Relaxed point defects in Cd2SiP4O14 (C2/c)

Each is one defect in a periodic cell, named by the atoms that it adds and removes. Nearby atoms may have rearranged, and its site needn't be the most stable one. Unless it was free, the lattice is the bulk crystal's, which may come from another functional.

Sb in place of one Cd atom (Cd11O84P24SbSi6, charge +1), loosely relaxed in r2SCAN:
126
Lattice="8.6604 -7.7571 -0.0066 8.6604 7.7571 -0.0066 -2.8938 0 12.2062" pbc="T T T"
O 10.133 -3.595 0.105
O 1.446 -1.126 0.144
O 10.17 1.465 0.168
O 5.028 -2.621 0.603
O 13.743 -0.051 0.595
O 5.049 2.422 0.597
P 6.101 -1.67 1.034
P 14.825 0.901 1.033
P 6.132 3.405 1.059
O 10.476 -5.831 1.216
O 10.582 4.429 1.336
O 10.62 -0.718 1.391
P 10.26 -4.374 1.485
O 5.634 -0.319 1.514
P 10.278 5.861 1.535
Cd 12.53 -1.777 1.592
P 10.34 0.726 1.573
Sb 3.812 0.833 1.574
O 14.421 2.227 1.56
Cd 12.515 3.353 1.601
O 5.68 4.701 1.598
O 8.831 -4.16 2.066
O 6.999 -2.274 2.136
O 15.752 0.205 2.069
O 8.892 0.888 2.142
O 7.047 2.696 2.08
O 8.851 6.04 2.122
O 11.315 -3.69 2.327
O 2.641 -1.091 2.34
O 11.329 1.526 2.396
Si 7.909 -3.254 3.036
Si 7.932 7.006 3.043
Si 7.966 1.824 3.069
O 4.551 -3.62 3.681
O 13.215 -1.042 3.693
O 4.671 1.633 3.724
O 6.994 -4.223 3.94
O 8.803 -2.342 3.995
O 0.177 0.156 4.005
O 7.055 0.885 4.018
O 8.818 2.812 3.989
O 6.987 6.074 3.952
O 1.518 2.182 4.413
P 5.548 -4.41 4.509
Cd 3.358 -1.803 4.515
O 10.133 -0.327 4.517
Cd 12.03 0.813 4.503
Cd 3.343 3.43 4.494
O 10.125 4.83 4.502
P 5.543 5.924 4.533
P 5.595 0.765 4.563
O 5.241 -0.67 4.669
O 13.937 1.902 4.68
O 5.253 4.483 4.728
P 9.723 -1.651 5.04
P 1.1 0.891 5.014
P 9.731 3.504 5.04
O 10.804 -2.606 5.472
O 2.182 -0.041 5.489
O 10.82 2.568 5.485
O 5.706 -3.671 5.914
O 14.384 -1.089 5.927
O 5.735 1.451 5.987
O 0.086 1.134 6.227
O 8.71 -1.469 6.263
O 8.707 3.689 6.258
O 3.612 -2.545 6.708
O 12.303 0.059 6.718
O 3.613 2.623 6.689
P 4.703 -3.483 7.15
P 13.379 -0.894 7.16
P 4.68 1.681 7.177
O 9.195 -4.47 7.487
O 0.481 -1.89 7.493
O 9.175 0.717 7.478
P 8.888 -5.911 7.639
O 4.308 -4.804 7.692
Cd 11.081 -3.352 7.678
O 12.967 -2.214 7.696
Cd 2.397 -0.831 7.699
P 8.874 -0.721 7.668
O 4.258 0.369 7.725
Cd 11.08 1.792 7.699
P 8.864 4.421 7.669
O 7.432 -6.07 8.185
O 5.632 -2.771 8.169
O 7.417 -0.864 8.221
O 14.317 -0.22 8.203
O 5.583 2.392 8.218
O 7.42 4.249 8.245
O 9.857 -1.527 8.494
O 1.191 1.022 8.481
O 9.86 3.63 8.493
Si 6.503 -6.985 9.134
Si 6.5 -1.831 9.13
Si 6.482 3.313 9.166
O 3.108 -1.568 9.803
O 11.79 1.045 9.788
O 3.12 3.642 9.78
O 5.561 -6.053 10.049
O 7.426 -2.768 10.041
O 5.548 -0.932 10.081
O -1.248 -0.1 10.147
O 7.353 2.369 10.12
O 5.557 4.249 10.107
Cd 1.929 1.816 10.479
P 4.114 -5.913 10.625
O 8.69 -4.815 10.639
Cd 1.906 -3.424 10.579
O 0.089 -2.131 10.614
P 4.092 -0.759 10.617
Cd 10.59 -0.796 10.577
O 8.7 0.356 10.609
P 4.1 4.411 10.643
O 3.818 -4.474 10.827
O 3.784 0.681 10.804
O 12.479 -1.914 10.873
P 8.301 -3.462 11.114
P 8.285 1.672 11.147
P -0.401 -0.863 11.179
O 9.401 -2.548 11.58
O 9.358 2.631 11.594
O 0.661 0.097 11.744
O 12.948 1.09 12.016
O 4.22 3.607 12.031
O 4.24 -1.47 12.051

Sb in place of one Cd atom (Cd11O84P24SbSi6, charge +2, atomic moments summing to 0.9 μB), loosely relaxed in r2SCAN:
126
Lattice="8.6604 -7.7571 -0.0066 8.6604 7.7571 -0.0066 -2.8938 0 12.2062" pbc="T T T"
O 1.46 -1.057 0.142
O 10.182 -3.689 0.16
O 10.147 1.469 0.157
O 5.019 -2.614 0.602
O 13.759 -0.028 0.582
O 4.996 2.359 0.661
P 6.105 -1.692 1.037
P 14.845 0.918 1.021
P 6.103 3.376 1.072
O 10.612 -0.719 1.375
O 2.026 1.913 1.4
O 10.69 4.557 1.402
O 5.787 -5.507 1.543
P 1.662 -1.784 1.549
P 10.35 -4.362 1.574
Cd 12.551 -1.715 1.589
O 5.619 -0.336 1.563
P 10.327 0.725 1.558
Sb 3.874 0.809 1.57
Cd 12.526 3.324 1.596
O 5.642 4.672 1.587
O 8.903 -4.221 2.13
O 7.031 -2.31 2.105
O 15.757 0.221 2.067
O 8.879 0.878 2.135
O 7.033 2.686 2.08
O 8.911 6.117 2.147
O 2.687 -0.905 2.32
O 11.36 -3.612 2.394
O 11.315 1.524 2.385
Si 7.93 -3.28 3.042
Si 7.955 1.806 3.064
Si 7.936 7.042 3.059
O 4.57 1.5 3.543
O 4.553 -3.619 3.677
O 13.218 -1.045 3.703
O 6.994 -4.233 3.936
O 6.996 6.076 3.936
O 8.797 -2.338 3.997
O 0.17 0.202 4.014
O 6.988 0.86 3.954
O 8.777 2.78 4.017
O 1.563 2.191 4.42
P 5.545 -4.416 4.506
O 10.098 -0.299 4.522
P 5.534 0.699 4.472
Cd 12.017 0.808 4.51
Cd 3.337 3.484 4.542
O 10.087 4.813 4.49
P 5.555 5.918 4.528
Cd 3.322 -1.866 4.56
O 5.205 -0.731 4.611
O 13.926 1.896 4.665
O 5.272 4.469 4.704
P 9.702 -1.627 5.047
P 1.118 0.907 5.019
P 9.702 3.49 5.05
O 10.798 -2.564 5.483
O 2.184 -0.05 5.482
O 10.802 2.567 5.49
O 5.594 1.483 5.832
O 5.702 -3.682 5.915
O 14.399 -1.11 5.927
O 0.102 1.164 6.221
O 8.69 -1.458 6.272
O 8.686 3.685 6.269
O 3.617 -2.558 6.736
O 12.323 0.053 6.722
O 3.554 2.635 6.697
P 4.64 1.689 7.123
P 4.71 -3.506 7.162
P 13.396 -0.904 7.162
O 9.197 -4.451 7.504
O 0.481 -1.891 7.494
O 9.148 0.723 7.495
P 8.889 -5.892 7.636
O 4.309 -4.831 7.688
Cd 11.064 -3.311 7.681
O 12.98 -2.223 7.699
Cd 2.391 -0.835 7.704
P 8.86 -0.718 7.683
O 4.26 0.37 7.677
Cd 11.071 1.778 7.698
P 8.858 4.422 7.677
O 5.62 2.395 8.096
O 7.427 -6.05 8.164
O 5.642 -2.807 8.189
O 14.343 -0.237 8.206
O 7.416 -0.892 8.255
O 7.421 4.261 8.275
O 9.858 -1.514 8.502
O 1.181 1.02 8.472
O 9.859 3.628 8.492
Si 6.511 -6.968 9.117
Si 6.47 3.277 9.131
Si 6.496 -1.862 9.157
O 3.091 -1.556 9.814
O 11.792 1.048 9.791
O 3.086 3.638 9.751
O 5.566 -6.044 10.035
O 7.392 -2.796 10.108
O 5.534 -0.942 10.083
O -1.202 -0.035 10.149
O 7.328 2.307 10.074
O 5.527 4.168 10.103
Cd 1.941 1.815 10.431
P 4.121 -5.906 10.616
O 8.712 -4.834 10.645
Cd 1.903 -3.44 10.566
O 0.134 -2.069 10.629
Cd 10.607 -0.799 10.577
P 4.084 -0.748 10.614
O 8.713 0.345 10.636
P 4.076 4.373 10.63
O 3.822 -4.469 10.826
O 3.785 0.696 10.795
O 12.484 -1.951 10.885
P 8.317 -3.489 11.137
P 8.265 1.665 11.133
P -0.382 -0.811 11.18
O 9.405 -2.562 11.596
O 9.31 2.658 11.576
O 0.682 0.147 11.789
O 12.974 1.095 12.008
O 4.137 3.531 12.008
O 4.226 -1.435 12.064

Sb in place of one Cd atom (Cd11O84P24SbSi6, charge +3), loosely relaxed in HSE06:
126
Lattice="8.6604 -7.7571 -0.0066 8.6604 7.7571 -0.0066 -2.8938 0 12.2062" pbc="T T T"
O 1.447 -0.991 0.147
O 10.253 -3.811 0.211
O 10.109 1.43 0.156
O 5.045 -2.659 0.601
O 13.79 -0.037 0.569
O 4.973 2.25 0.737
P 6.106 -1.723 1.029
P 14.868 0.917 0.994
P 6.08 3.324 1.088
O 10.599 -0.725 1.405
O 2.245 1.907 1.545
O 14.457 2.241 1.508
O 10.842 4.73 1.494
Cd 12.567 -1.661 1.598
P 1.72 -1.649 1.559
O 5.527 -0.38 1.558
P 10.3 0.715 1.561
Sb 3.911 0.797 1.556
Cd 12.528 3.279 1.601
O 5.568 4.601 1.566
P 10.441 -4.366 1.652
O 15.791 0.221 2.025
O 7.066 -2.299 2.088
O 8.855 0.868 2.143
O 7.024 2.669 2.088
O 8.986 -4.262 2.193
O 2.758 -0.673 2.242
O 9.023 6.23 2.229
O 11.413 -3.569 2.447
O 11.277 1.529 2.378
Si 7.957 -3.287 3.041
Si 7.926 1.771 3.079
Si 7.953 7.114 3.08
O 4.487 1.358 3.354
O 4.549 -3.634 3.681
O 13.24 -1.022 3.711
O 6.99 -4.231 3.903
O 6.9 0.805 3.881
O 7.018 6.118 3.92
O 8.773 -2.321 4.014
O 0.139 0.325 4.016
O 8.693 2.725 4.083
P 5.455 0.623 4.382
P 5.554 -4.426 4.495
O 10.067 -0.275 4.538
Cd 12.01 0.812 4.527
O 1.656 2.199 4.458
O 10.034 4.757 4.501
P 5.585 5.945 4.524
Cd 3.274 -1.975 4.64
O 5.123 -0.79 4.557
O 13.936 1.888 4.631
Cd 3.335 3.594 4.613
O 5.304 4.495 4.669
P 1.137 0.936 5.029
P 9.663 -1.595 5.066
P 9.643 3.449 5.085
O 10.759 -2.521 5.509
O 2.146 -0.087 5.462
O 10.748 2.536 5.513
O 5.421 1.499 5.663
O 5.714 -3.706 5.904
O 14.429 -1.11 5.927
O 0.132 1.219 6.219
O 8.661 -1.427 6.289
O 8.652 3.671 6.309
O 12.373 0.064 6.731
O 3.538 2.68 6.724
O 3.666 -2.568 6.777
P 4.616 1.703 7.067
P 4.744 -3.544 7.167
P 13.435 -0.901 7.163
O 0.473 -1.912 7.519
O 9.109 0.728 7.54
P 8.897 -5.871 7.638
O 9.221 -4.437 7.555
O 4.252 0.388 7.623
O 4.317 -4.866 7.66
Cd 11.061 -3.253 7.693
O 13.007 -2.216 7.689
Cd 2.386 -0.853 7.705
P 8.837 -0.714 7.711
Cd 11.063 1.754 7.71
P 8.848 4.407 7.708
O 5.689 2.378 7.957
O 7.433 -6.03 8.148
O 5.689 -2.879 8.199
O 14.394 -0.26 8.215
O 7.414 -0.934 8.304
O 7.438 4.243 8.354
O 9.855 -1.496 8.509
O 1.172 1.008 8.456
O 9.867 3.621 8.5
Si 6.518 -6.942 9.099
Si 6.462 3.202 9.104
Si 6.496 -1.917 9.187
O 3.056 3.655 9.737
O 3.07 -1.561 9.828
O 11.798 1.021 9.786
O 5.557 -6.034 10.007
O 7.275 2.189 10.041
O 5.514 -0.988 10.082
O 5.496 4.038 10.106
O 7.348 -2.84 10.19
O -1.166 0.068 10.178
Cd 1.972 1.822 10.342
P 4.118 -5.914 10.593
O 8.762 -4.836 10.643
Cd 1.874 -3.464 10.562
P 4.075 -0.756 10.601
Cd 10.636 -0.822 10.579
P 4.066 4.324 10.632
O 0.192 -1.956 10.675
O 8.749 0.334 10.692
O 3.794 -4.485 10.795
O 3.782 0.69 10.752
O 3.863 5.752 10.927
P 8.227 1.638 11.137
P 8.336 -3.517 11.161
P -0.391 -0.734 11.202
O 9.394 -2.569 11.621
O 9.204 2.698 11.571
O 0.649 0.236 11.889
O 12.985 1.101 11.984
O 4.048 3.44 11.993
O 4.203 -1.383 12.077

Sb in place of one Cd atom (Cd11O84P24SbSi6, charge +2, atomic moments summing to 0.9 μB), loosely relaxed in HSE06:
126
Lattice="8.6604 -7.7571 -0.0066 8.6604 7.7571 -0.0066 -2.8938 0 12.2062" pbc="T T T"
O 10.183 -3.703 0.167
O 1.465 -1.052 0.156
O 10.147 1.461 0.164
O 5.04 -2.631 0.6
O 13.774 -0.042 0.581
O 5.021 2.331 0.668
P 6.119 -1.705 1.026
P 14.851 0.911 1.011
P 6.11 3.37 1.064
O 10.614 -0.705 1.396
O 2.039 1.923 1.417
O 10.709 4.579 1.427
O 5.607 -0.362 1.55
O 14.441 2.235 1.523
P 10.348 -4.359 1.584
P 1.67 -1.768 1.56
Cd 12.548 -1.709 1.593
P 10.325 0.734 1.566
Sb 3.873 0.803 1.571
Cd 12.529 3.32 1.601
O 5.622 4.653 1.568
O 15.777 0.226 2.048
O 8.908 -4.215 2.143
O 7.05 -2.302 2.096
O 8.882 0.894 2.142
O 7.043 2.691 2.07
O 8.929 6.139 2.166
O 2.696 -0.888 2.317
O 11.364 -3.614 2.39
O 11.307 1.535 2.387
Si 7.931 -3.274 3.045
Si 7.955 1.819 3.066
Si 7.936 7.058 3.06
O 4.574 1.497 3.525
O 4.55 -3.622 3.683
O 13.217 -1.031 3.698
O 6.984 -4.225 3.922
O 6.982 0.871 3.942
O 6.984 6.091 3.918
O 8.777 -2.33 4.012
O 0.147 0.215 4.031
O 8.756 2.796 4.027
O 1.566 2.182 4.433
P 5.546 -4.415 4.502
O 10.11 -0.316 4.532
P 5.534 0.708 4.461
Cd 12.015 0.817 4.511
Cd 3.327 3.491 4.541
O 10.091 4.804 4.506
P 5.55 5.93 4.517
Cd 3.32 -1.868 4.567
O 5.196 -0.716 4.589
O 13.929 1.901 4.649
O 5.258 4.486 4.675
P 1.11 0.906 5.027
P 9.691 -1.631 5.056
P 9.689 3.49 5.06
O 10.77 -2.583 5.489
O 2.167 -0.057 5.481
O 10.775 2.555 5.495
O 5.587 1.486 5.819
O 5.708 -3.69 5.908
O 14.394 -1.112 5.915
O 0.112 1.171 6.233
O 8.69 -1.449 6.279
O 8.683 3.694 6.278
O 3.647 -2.547 6.731
O 12.34 0.064 6.719
O 3.579 2.658 6.689
P 4.65 1.701 7.113
P 4.723 -3.508 7.152
P 13.406 -0.898 7.152
O 9.215 -4.464 7.531
O 0.482 -1.897 7.51
O 9.15 0.711 7.517
P 8.894 -5.898 7.646
O 4.3 -4.823 7.67
Cd 11.072 -3.305 7.682
O 12.981 -2.209 7.688
Cd 2.399 -0.843 7.699
P 8.857 -0.726 7.692
O 4.253 0.392 7.664
Cd 11.071 1.774 7.699
P 8.858 4.42 7.684
O 5.638 2.392 8.082
O 7.439 -6.057 8.178
O 5.66 -2.826 8.178
O 14.363 -0.242 8.19
O 7.418 -0.908 8.263
O 7.434 4.251 8.295
O 9.852 -1.522 8.503
O 1.184 1.011 8.474
O 9.864 3.631 8.488
Si 6.51 -6.975 9.114
Si 6.473 3.266 9.133
Si 6.496 -1.88 9.156
O 3.097 -1.565 9.812
O 11.789 1.03 9.787
O 3.084 3.638 9.755
O 5.554 -6.056 10.019
O 7.372 -2.815 10.119
O 5.536 -0.959 10.078
O 7.309 2.295 10.089
O 5.521 4.152 10.096
O -1.216 -0.028 10.166
Cd 1.946 1.819 10.413
P 4.115 -5.92 10.603
Cd 1.895 -3.444 10.561
O 0.145 -2.046 10.645
P 4.09 -0.757 10.602
Cd 10.604 -0.806 10.576
P 4.078 4.366 10.626
O 8.724 -4.823 10.66
O 8.725 0.359 10.65
O 3.805 -4.488 10.801
O 3.781 0.681 10.769
O 12.486 -1.962 10.877
P 8.307 -3.488 11.145
P 8.257 1.668 11.143
P -0.394 -0.802 11.19
O 9.38 -2.552 11.603
O 9.285 2.675 11.581
O 0.663 0.159 11.8
O 12.965 1.096 11.995
O 4.132 3.527 12
O 4.226 -1.421 12.056

Sb in place of one Cd atom (Cd11O84P24SbSi6, charge +1), loosely relaxed in HSE06:
126
Lattice="8.6604 -7.7571 -0.0066 8.6604 7.7571 -0.0066 -2.8938 0 12.2062" pbc="T T T"
O 10.137 -3.606 0.113
O 1.454 -1.123 0.161
O 10.172 1.46 0.177
O 5.051 -2.641 0.596
O 13.758 -0.06 0.592
O 5.072 2.397 0.594
P 6.114 -1.685 1.02
P 14.832 0.895 1.024
P 6.138 3.397 1.05
O 10.485 -5.823 1.241
O 10.625 -0.702 1.415
O 10.601 4.453 1.364
P 10.26 -4.371 1.496
O 5.624 -0.345 1.497
O 14.416 2.213 1.547
Cd 12.531 -1.772 1.595
P 10.336 0.737 1.583
Sb 3.82 0.83 1.574
Cd 12.52 3.351 1.606
O 5.661 4.681 1.58
P 10.286 5.879 1.553
O 8.838 -4.146 2.08
O 7.017 -2.267 2.123
O 15.77 0.212 2.053
O 7.055 2.7 2.069
O 8.864 6.056 2.139
O 8.894 0.903 2.153
O 11.318 -3.688 2.325
O 2.647 -1.067 2.343
O 11.322 1.535 2.4
Si 7.909 -3.245 3.039
Si 7.931 7.019 3.044
Si 7.964 1.838 3.073
O 4.546 -3.621 3.686
O 13.211 -1.028 3.69
O 4.67 1.635 3.719
O 6.983 -4.212 3.926
O 6.973 6.088 3.935
O 8.786 -2.335 4.01
O 0.153 0.167 4.024
O 7.047 0.9 4.011
O 8.797 2.83 3.999
O 1.515 2.173 4.427
P 5.548 -4.407 4.503
Cd 3.356 -1.796 4.512
P 14.197 -1.823 4.514
O 10.148 -0.346 4.53
Cd 12.028 0.821 4.502
Cd 3.338 3.421 4.491
O 10.134 4.822 4.52
O 5.231 -0.655 4.643
P 5.591 0.775 4.556
O 13.936 1.909 4.665
O 5.234 4.499 4.703
P 9.717 -1.659 5.049
P 1.09 0.888 5.023
P 9.719 3.504 5.048
O 10.781 -2.627 5.477
O 2.163 -0.049 5.491
O 10.793 2.557 5.49
O 5.709 -3.679 5.906
O 14.376 -1.09 5.913
O 5.733 1.44 5.983
O 0.094 1.139 6.24
O 8.714 -1.461 6.27
O 8.705 3.696 6.266
O 3.638 -2.533 6.7
O 12.319 0.069 6.715
O 3.634 2.639 6.686
P 4.715 -3.481 7.139
P 13.387 -0.888 7.149
P 4.688 1.687 7.168
O 9.213 -4.484 7.516
O 0.484 -1.897 7.509
O 9.181 0.703 7.5
P 8.893 -5.918 7.65
O 4.298 -4.793 7.673
Cd 11.089 -3.351 7.678
O 12.965 -2.201 7.683
Cd 2.403 -0.838 7.695
P 8.875 -0.73 7.676
O 4.248 0.386 7.712
Cd 11.082 1.789 7.698
P 8.864 4.419 7.674
O 7.444 -6.078 8.201
O 5.649 -2.788 8.16
O 7.424 -0.882 8.231
O 14.336 -0.225 8.184
O 5.599 2.388 8.204
O 7.432 4.238 8.261
O 9.853 -1.537 8.497
O 1.192 1.011 8.486
O 9.866 3.632 8.487
Si 6.503 -6.995 9.132
Si 6.502 -1.849 9.129
Si 6.482 3.303 9.166
O 3.114 -1.579 9.798
O 11.786 1.031 9.783
O 3.115 3.646 9.784
O 5.549 -6.066 10.032
O 7.412 -2.785 10.052
O 5.549 -0.95 10.074
O 7.336 2.365 10.135
O 5.547 4.237 10.095
O -1.265 -0.102 10.162
Cd 1.937 1.821 10.463
P 4.108 -5.926 10.611
Cd 1.9 -3.429 10.573
O 0.103 -2.112 10.629
P 4.097 -0.769 10.603
Cd 10.586 -0.802 10.578
O 8.712 0.377 10.624
P 4.101 4.407 10.639
O 8.707 -4.804 10.656
O 3.801 -4.492 10.8
O 3.779 0.665 10.776
O 12.478 -1.921 10.86
P 8.294 -3.461 11.124
P -0.414 -0.858 11.189
P 8.276 1.682 11.158
O 9.378 -2.535 11.585
O 9.336 2.651 11.599
O 0.641 0.107 11.752
O 4.24 -1.461 12.039
O 12.938 1.091 12.002
O 4.215 3.609 12.023

Bi in place of one Cd atom (BiCd11O84P24Si6, charge +3), loosely relaxed in r2SCAN:
126
Lattice="8.6604 -7.7571 -0.0066 8.6604 7.7571 -0.0066 -2.8938 0 12.2062" pbc="T T T"
O 10.149 -3.636 0.143
O 1.488 -1.097 0.162
O 10.162 1.464 0.162
O 5.01 -2.592 0.61
O 13.727 -0.018 0.592
O 5.06 2.471 0.596
P 6.138 -1.705 1.036
P 14.825 0.913 1.039
P 6.15 3.454 1.062
O 1.875 1.91 1.298
O 10.6 -0.724 1.387
O 10.619 4.465 1.372
P 10.293 -4.372 1.535
P 10.291 5.892 1.549
Cd 12.528 -1.744 1.593
O 5.742 -0.337 1.553
P 10.322 0.722 1.567
Bi 3.839 0.817 1.599
O 14.431 2.241 1.574
Cd 12.519 3.34 1.605
O 5.693 4.751 1.594
O 8.872 -4.213 2.125
O 7.025 -2.363 2.107
O 15.738 0.201 2.071
O 8.874 0.891 2.132
O 7.05 2.739 2.087
O 8.869 6.068 2.129
O 11.354 -3.689 2.359
O 2.655 -1.055 2.375
O 11.317 1.516 2.393
Si 7.928 7.017 3.05
Si 7.918 -3.299 3.062
Si 7.96 1.835 3.058
O 4.553 -3.637 3.695
O 13.198 -1.058 3.7
O 4.595 1.578 3.684
O 6.996 -4.256 3.968
O 8.798 -2.36 4.01
O 0.178 0.177 4.001
O 7.014 0.907 3.988
O 8.82 2.791 4.001
O 6.985 6.08 3.958
O 1.534 2.185 4.434
P 5.547 -4.431 4.526
O 10.109 -0.325 4.507
P 5.574 0.746 4.543
Cd 12.009 0.807 4.493
Cd 3.334 3.449 4.541
O 10.124 4.821 4.492
P 5.541 5.918 4.528
Cd 3.359 -1.846 4.557
O 5.236 -0.688 4.661
O 13.92 1.88 4.691
O 5.259 4.467 4.713
P 9.712 -1.65 5.044
P 1.101 0.886 5.023
P 9.73 3.497 5.04
O 10.812 -2.583 5.484
O 2.191 -0.045 5.483
O 10.828 2.572 5.494
O 5.7 -3.695 5.932
O 14.366 -1.109 5.928
O 5.676 1.485 5.933
O 0.09 1.125 6.235
O 8.708 -1.465 6.271
O 8.709 3.693 6.256
O 3.6 -2.578 6.738
O 12.262 0.03 6.702
O 3.579 2.626 6.713
P 4.706 -3.507 7.171
P 13.358 -0.899 7.153
P 4.662 1.689 7.173
O 9.184 -4.468 7.484
O 0.489 -1.889 7.496
O 9.159 0.72 7.488
P 8.888 -5.914 7.645
O 4.307 -4.834 7.709
Cd 11.058 -3.344 7.697
O 12.951 -2.219 7.701
Cd 2.399 -0.83 7.71
P 8.868 -0.725 7.678
O 4.267 0.362 7.703
Cd 11.071 1.788 7.699
P 8.864 4.42 7.668
O 7.44 -6.081 8.2
O 5.631 -2.8 8.189
O 7.422 -0.891 8.236
O 14.282 -0.198 8.18
O 5.589 2.39 8.192
O 7.422 4.25 8.238
O 9.871 -1.512 8.5
O 1.211 1.034 8.478
O 9.867 3.631 8.487
Si 6.492 -6.998 9.128
Si 6.498 -1.852 9.146
Si 6.482 3.313 9.153
O 3.103 -1.567 9.804
O 11.777 1.066 9.797
O 3.109 3.655 9.785
O 5.564 -6.063 10.055
O 7.405 -2.793 10.076
O 5.545 -0.928 10.071
O -1.279 -0.155 10.121
O 7.349 2.371 10.114
O 5.551 4.253 10.087
Cd 1.951 1.816 10.472
P 4.12 -5.905 10.627
Cd 1.911 -3.434 10.581
O 0.075 -2.175 10.613
P 4.097 -0.772 10.62
Cd 10.59 -0.777 10.59
O 8.692 0.355 10.601
P 4.103 4.427 10.63
O 8.708 -4.825 10.667
O 3.834 -4.461 10.827
O 12.481 -1.892 10.845
O 3.782 0.666 10.835
P 8.304 -3.471 11.135
P -0.402 -0.887 11.145
P 8.273 1.674 11.143
O 9.394 -2.544 11.59
O 9.357 2.621 11.593
O 0.681 0.08 11.661
O 4.258 -1.508 12.041
O 12.945 1.103 12.022
O 4.227 3.642 12.027

Bi in place of one Cd atom (BiCd11O84P24Si6, charge +1), loosely relaxed in r2SCAN:
126
Lattice="8.6604 -7.7571 -0.0066 8.6604 7.7571 -0.0066 -2.8938 0 12.2062" pbc="T T T"
O 10.128 -3.601 0.125
O 1.486 -1.106 0.162
O 10.163 1.469 0.17
O 5.014 -2.602 0.603
O 13.731 -0.036 0.599
O 5.077 2.516 0.57
P 6.126 -1.694 1.037
P 14.82 0.905 1.04
P 6.165 3.473 1.048
O 10.445 -5.849 1.225
O 10.609 -0.713 1.4
O 10.596 4.443 1.352
P 10.259 -4.389 1.498
O 5.73 -0.336 1.537
P 10.289 5.873 1.548
Cd 12.524 -1.774 1.594
P 10.327 0.733 1.576
Bi 3.806 0.849 1.607
O 14.425 2.232 1.571
Cd 12.521 3.359 1.606
O 5.727 4.776 1.587
O 8.848 -4.181 2.107
O 7 -2.356 2.122
O 15.742 0.202 2.076
O 8.876 0.898 2.138
O 7.049 2.742 2.085
O 8.854 6.05 2.116
O 11.341 -3.727 2.324
O 2.633 -1.082 2.384
O 11.316 1.532 2.4
Si 7.931 7.006 3.044
Si 7.908 -3.285 3.061
Si 7.955 1.843 3.061
O 4.566 -3.63 3.692
O 13.21 -1.046 3.687
O 4.618 1.605 3.742
O 7.004 -4.256 3.973
O 8.786 -2.348 4.01
O 0.177 0.156 4.006
O 7.028 0.917 4.008
O 8.822 2.807 3.991
O 6.988 6.075 3.958
O 1.523 2.173 4.429
P 5.55 -4.43 4.525
Cd 3.371 -1.823 4.536
O 10.116 -0.329 4.514
Cd 12.017 0.807 4.494
Cd 3.328 3.443 4.527
O 10.136 4.825 4.493
P 5.54 5.917 4.523
P 5.582 0.766 4.574
O 5.251 -0.673 4.687
O 13.927 1.884 4.694
O 5.251 4.473 4.704
P 9.709 -1.65 5.047
P 1.1 0.879 5.023
P 9.738 3.502 5.036
O 10.793 -2.601 5.486
O 2.181 -0.055 5.494
O 10.825 2.565 5.486
O 5.705 -3.691 5.931
O 14.366 -1.102 5.92
O 5.726 1.467 5.988
O 0.085 1.12 6.236
O 8.7 -1.465 6.27
O 8.717 3.692 6.252
O 3.611 -2.561 6.724
O 12.272 0.04 6.701
O 3.609 2.63 6.711
P 13.357 -0.902 7.147
P 4.702 -3.502 7.164
P 4.677 1.686 7.189
O 9.185 -4.478 7.49
O 0.487 -1.89 7.498
O 9.161 0.718 7.489
P 8.889 -5.921 7.648
O 4.305 -4.823 7.704
Cd 11.065 -3.354 7.701
O 12.954 -2.222 7.69
Cd 2.403 -0.835 7.711
P 8.865 -0.722 7.676
O 4.26 0.369 7.726
Cd 11.074 1.783 7.698
P 8.872 4.42 7.665
O 7.438 -6.089 8.203
O 5.63 -2.792 8.183
O 7.41 -0.876 8.228
O 14.287 -0.204 8.176
O 5.583 2.388 8.232
O 7.424 4.242 8.225
O 9.85 -1.526 8.502
O 1.204 1.023 8.485
O 9.865 3.626 8.49
Si 6.494 -7.012 9.131
Si 6.496 -1.844 9.138
Si 6.49 3.322 9.163
O 3.11 -1.576 9.805
O 11.785 1.047 9.793
O 3.135 3.644 9.796
O 5.564 -6.077 10.057
O 7.419 -2.781 10.054
O 5.547 -0.934 10.077
O -1.284 -0.179 10.117
O 7.357 2.388 10.129
O 5.57 4.282 10.083
Cd 1.944 1.809 10.488
P 4.116 -5.919 10.628
Cd 1.909 -3.429 10.585
O 0.047 -2.205 10.616
P 4.096 -0.778 10.63
Cd 10.58 -0.786 10.587
O 8.688 0.361 10.609
P 4.119 4.437 10.634
O 8.697 -4.816 10.664
O 3.829 -4.477 10.825
O 12.48 -1.887 10.837
O 3.788 0.657 10.842
P 8.297 -3.464 11.131
P -0.395 -0.902 11.147
P 8.282 1.678 11.153
O 9.386 -2.535 11.591
O 0.687 0.06 11.637
O 9.365 2.622 11.604
O 4.261 -1.526 12.042
O 12.943 1.089 12.023
O 4.275 3.667 12.036
